Relaxed structures: Pm-3m TiIr3(100) on F-43m ZnS(100)

2 cells of TiIr3(100) on 2 of ZnS(100), with [01-1] along [001]; the film is strained by −1.1% and −1.1% in the plane and +1.0% along its normal. The learned potential PET-MAD placed the film on the substrate, for up to three pairs of terminations. DFT then relaxed up to 6 Å on each side of the interface, with the rest of the substrate held and the rest of the film rigid, and the same atoms of each slab alone.

The interface (18 Ir, 14 S, 6 Ti and 14 Zn atoms), relaxed in r2SCAN+rVV10:
52
Lattice="3.7975 3.7975 0 -3.7975 3.7975 0 0 0 43.2" pbc="T T F"
S -0.004 1.899 6.733
Zn -0.004 0.452 8.342
Zn -0.002 3.349 8.341
S -1.901 3.801 9.604
S 1.893 3.801 9.606
Zn -1.876 5.699 10.958
Zn 1.87 5.699 10.96
S -0.003 1.899 12.286
S -0.003 5.697 12.315
Zn 0 0 13.641
Zn 0 3.797 13.641
S -1.899 3.798 14.984
S 1.899 3.797 14.984
Zn -1.899 1.899 16.326
Zn 1.899 1.899 16.326
S 0 1.899 17.669
S 0 5.696 17.669
Zn 0 0 19.011
Zn 0 3.797 19.011
S -1.899 3.789 20.324
S 1.899 3.791 20.381
Zn -1.898 1.94 21.696
Zn -1.898 5.639 21.692
S 0.002 1.887 23.048
S -0.002 5.686 23.048
Zn 0.463 3.79 24.402
Zn 3.331 3.79 24.401
S -1.902 3.732 25.414
Ti 1.896 1.96 26.902
Ir -0.041 3.741 26.874
Ti 1.896 5.517 26.899
Ir 0.035 7.538 26.873
Ir -0.005 1.84 28.781
Ir -1.902 3.74 28.794
Ir 1.895 3.738 28.763
Ir -0.002 5.638 28.781
Ir -0.001 3.738 30.749
Ir -0.006 7.536 30.749
Ti -1.902 5.629 30.75
Ti 1.895 5.645 30.752
Ir -0.003 1.84 32.675
Ir -1.902 3.738 32.676
Ir 1.896 3.738 32.676
Ir -0.003 5.637 32.675
Ir -0.004 3.737 34.636
Ti -1.902 5.638 34.603
Ti 1.896 5.638 34.603
Ir -0.004 7.535 34.636
Ir 0 1.838 36.466
Ir -1.901 3.74 36.466
Ir 1.896 3.74 36.466
Ir 0 5.636 36.466

The strained slab of Pm-3m TiIr3(100) alone (18 Ir and 6 Ti atoms), relaxed in r2SCAN+rVV10:
24
Lattice="3.7975 3.7975 0 -3.7975 3.7975 0 0 0 23.04" pbc="T T F"
Ir -0.006 3.722 6.738
Ir -0.006 7.52 6.738
Ti -1.905 5.623 6.836
Ti 1.893 5.622 6.836
Ir -0.006 1.824 8.644
Ir -1.905 3.723 8.645
Ir 1.893 3.723 8.644
Ir -0.006 5.622 8.644
Ir -0.006 3.723 10.597
Ti -1.905 5.622 10.613
Ti 1.893 5.622 10.613
Ir -0.006 7.521 10.597
Ir -0.006 1.824 12.528
Ir -1.905 3.723 12.53
Ir 1.893 3.723 12.53
Ir -0.006 5.622 12.528
Ir -0.007 3.722 14.489
Ti -1.904 5.623 14.456
Ti 1.893 5.623 14.456
Ir -0.007 7.519 14.489
Ir -0.003 1.823 16.319
Ir -1.904 3.725 16.319
Ir 1.893 3.725 16.319
Ir -0.003 5.62 16.319

The interface (18 Ir, 14 S, 6 Ti and 14 Zn atoms), relaxed in r2SCAN+rVV10:
52
Lattice="3.7975 3.7975 0 -3.7975 3.7975 0 0 0 43.2" pbc="T T F"
S -0.004 1.899 6.804
Zn -0.004 0.452 8.413
Zn -0.002 3.349 8.412
S -1.901 3.801 9.675
S 1.893 3.801 9.677
Zn -1.876 5.699 11.029
Zn 1.87 5.699 11.031
S -0.003 1.899 12.357
S -0.003 5.697 12.386
Zn 0 0 13.712
Zn 0 3.797 13.712
S -1.899 3.798 15.055
S 1.899 3.797 15.055
Zn -1.899 1.899 16.397
Zn 1.899 1.899 16.397
S 0 1.899 17.74
S 0 5.696 17.74
Zn 0 0 19.082
Zn 0 3.797 19.082
S -1.898 3.775 20.39
S 1.899 3.817 20.447
Zn -1.899 5.647 21.711
Zn -1.898 1.946 21.804
S 0.057 1.943 23.103
S -0.056 5.741 23.102
Zn 0.498 3.926 24.468
Zn 3.3 3.926 24.468
S -1.899 3.049 25.417
Ir 1.899 4.828 26.621
Ir 0.017 2.979 26.805
Ir -1.899 4.913 26.821
Ir -0.017 6.776 26.805
Ti 0.011 1.053 28.653
Ir -1.899 2.934 28.666
Ir 1.899 3.009 28.682
Ti -0.011 4.851 28.653
Ir 0.004 2.971 30.633
Ir -1.899 4.868 30.621
Ir 1.899 4.868 30.631
Ir -0.003 6.768 30.633
Ti -0.002 1.072 32.524
Ti -0.002 4.87 32.524
Ir -1.898 2.969 32.581
Ir 1.899 2.969 32.581
Ir 0.004 2.968 34.518
Ir -1.896 4.869 34.517
Ir 1.901 4.869 34.517
Ir 0.004 6.765 34.518
Ti 0.003 1.072 36.332
Ti 0.003 4.869 36.332
Ir -1.893 2.967 36.439
Ir 1.905 2.967 36.439

The strained slab of Pm-3m TiIr3(100) alone (18 Ir and 6 Ti atoms), relaxed in r2SCAN+rVV10:
24
Lattice="3.7975 3.7975 0 -3.7975 3.7975 0 0 0 23.04" pbc="T T F"
Ir 0 2.981 6.713
Ir -1.901 4.882 6.713
Ir 1.897 4.882 6.713
Ir 0 6.779 6.713
Ti -0.001 1.083 8.542
Ti -0.001 4.881 8.542
Ir -1.899 2.982 8.569
Ir 1.898 2.982 8.569
Ir -0.001 2.982 10.515
Ir -1.9 4.881 10.515
Ir 1.898 4.881 10.515
Ir -0.001 6.78 10.515
Ti -0.003 1.085 12.404
Ti -0.003 4.882 12.404
Ir -1.9 2.982 12.462
Ir 1.898 2.982 12.462
Ir 0.003 2.98 14.399
Ir -1.897 4.881 14.397
Ir 1.9 4.881 14.397
Ir 0.003 6.778 14.399
Ti 0.002 1.084 16.212
Ti 0.002 4.882 16.212
Ir -1.894 2.98 16.319
Ir 1.903 2.979 16.319

The interface (18 Ir, 14 S, 6 Ti and 14 Zn atoms), relaxed in r2SCAN+rVV10:
52
Lattice="3.7975 3.7975 0 -3.7975 3.7975 0 0 0 43.2" pbc="T T F"
Zn 1.893 1.901 7.366
S -0.215 1.901 7.567
S 0.205 5.699 7.562
Zn -0.002 0.001 8.953
Zn -0.002 3.801 8.953
S -1.901 3.815 10.305
S 1.896 3.783 10.303
Zn -1.898 1.899 11.643
Zn 1.899 1.901 11.665
S 0 1.899 12.987
S 0 5.696 12.987
Zn 0 0 14.33
Zn 0 3.797 14.33
S -1.899 3.798 15.672
S 1.899 3.797 15.672
Zn -1.899 1.899 17.015
Zn 1.899 1.899 17.015
S 0 1.899 18.358
S 0 5.696 18.358
Zn -3.795 3.798 19.711
Zn 0.003 3.798 19.685
S -1.876 3.799 21.042
S 1.882 3.799 21.042
Zn -1.893 1.901 22.395
Zn -1.894 5.697 22.395
S 0.005 1.638 23.735
S 0.005 5.967 23.733
Zn 0.011 3.803 24.412
Ir 0.01 1.975 26.16
Ir 0.011 5.634 26.159
Ti -1.988 3.805 26.411
Ti 2.01 3.804 26.411
Ir -1.888 1.906 28.146
Ir 0.011 3.805 28.148
Ir -1.888 5.703 28.146
Ir -3.787 3.805 28.153
Ir 0.011 1.903 30.114
Ir 0.011 5.706 30.114
Ti -1.873 3.805 30.156
Ti 1.895 3.805 30.156
Ir -1.888 1.906 32.051
Ir -3.787 3.805 32.05
Ir 0.011 3.805 32.05
Ir -1.888 5.703 32.051
Ir 0.01 1.905 34.011
Ti -1.887 3.806 33.978
Ti 1.91 3.806 33.978
Ir 0.01 5.703 34.011
Ir -1.887 1.908 35.841
Ir -3.783 3.804 35.841
Ir 0.014 3.804 35.841
Ir -1.887 5.705 35.841
